Relaxed surfaces of TmCoC2 (Amm2)

Miller indices refer to the conventional cell with roughly a = 3.5 Å, b = 4.5 Å, c = 5.9 Å. A slab's termination, or an adsorbate's site, needn't be the most stable one. Unless it was free, the lattice is the bulk crystal's, which may come from another functional.

A (100) slab (12 C, 6 Co and 6 Tm atoms), relaxed in RPBE:
24
Lattice="4.509 0 0 0 5.9907 0 0 0 25.8741" pbc="T T F"
Tm 0 5.988 7.984
C 1.566 1.166 9.41
C 2.943 1.166 9.41
Co 0 2.297 9.428
C 0.694 4.14 9.391
C 3.815 4.14 9.391
Co 2.255 5.292 9.358
Tm 2.255 3 11.05
Tm 0 0.01 11.277
C 1.562 1.158 12.949
C 2.947 1.158 12.949
Co 0 2.294 12.946
C 0.693 4.153 12.925
C 3.816 4.153 12.925
Co 2.255 5.289 12.929
Tm 2.255 3.005 14.597
Tm 0 0.005 14.824
Co 2.255 5.292 16.446
C 1.561 1.145 16.483
C 2.948 1.145 16.483
Co 0 2.297 16.516
C 0.689 4.162 16.464
C 3.82 4.162 16.464
Tm 2.255 2.993 17.89

A (100) slab with N added as an adsorbate (24 C, 12 Co, 1 N and 12 Tm atoms), relaxed in RPBE with the first 34 atoms held:
49
Lattice="4.509 5.9907 0 -4.509 5.9907 0 0 0 25.8741" pbc="T T F"
Tm 0 5.988 6.734
Tm 0 11.979 6.734
C -0.694 4.14 8.141
C 0.694 4.14 8.141
Co -2.255 5.292 8.108
Co 2.255 5.292 8.108
C -0.694 10.131 8.141
C 0.694 10.131 8.141
Co 0 2.297 8.178
C -2.943 7.157 8.16
C -1.566 7.157 8.16
C 1.566 7.157 8.16
C 2.943 7.157 8.16
Co 0 8.288 8.178
Tm -2.255 3 9.8
Tm 2.255 3 9.8
Tm 0 0.01 10.027
Tm 0 6 10.027
Co 0 2.294 11.696
C -0.693 4.153 11.675
C 0.693 4.153 11.675
Co -2.255 5.289 11.679
Co 2.255 5.289 11.679
C -2.947 7.149 11.699
C -1.562 7.149 11.699
C 1.562 7.149 11.699
C 2.947 7.149 11.699
Co 0 8.285 11.696
C -0.693 10.144 11.675
C 0.693 10.144 11.675
Tm -2.255 3.005 13.347
Tm 2.255 3.005 13.347
Tm 0 0.005 13.574
Tm 0 5.995 13.574
C -1.585 7.135 15.141
C 1.585 7.135 15.141
C -0.683 10.165 15.117
C 0.683 10.165 15.117
C -0.687 4.15 15.24
C 0.687 4.15 15.24
Co -2.261 5.262 15.17
Co 2.261 5.262 15.17
C -2.945 7.176 15.25
C 2.945 7.176 15.25
Co 0 2.289 15.305
Co 0 8.231 15.282
Tm -1.991 8.949 16.835
Tm 1.991 8.949 16.835
N 0 8.478 17.37
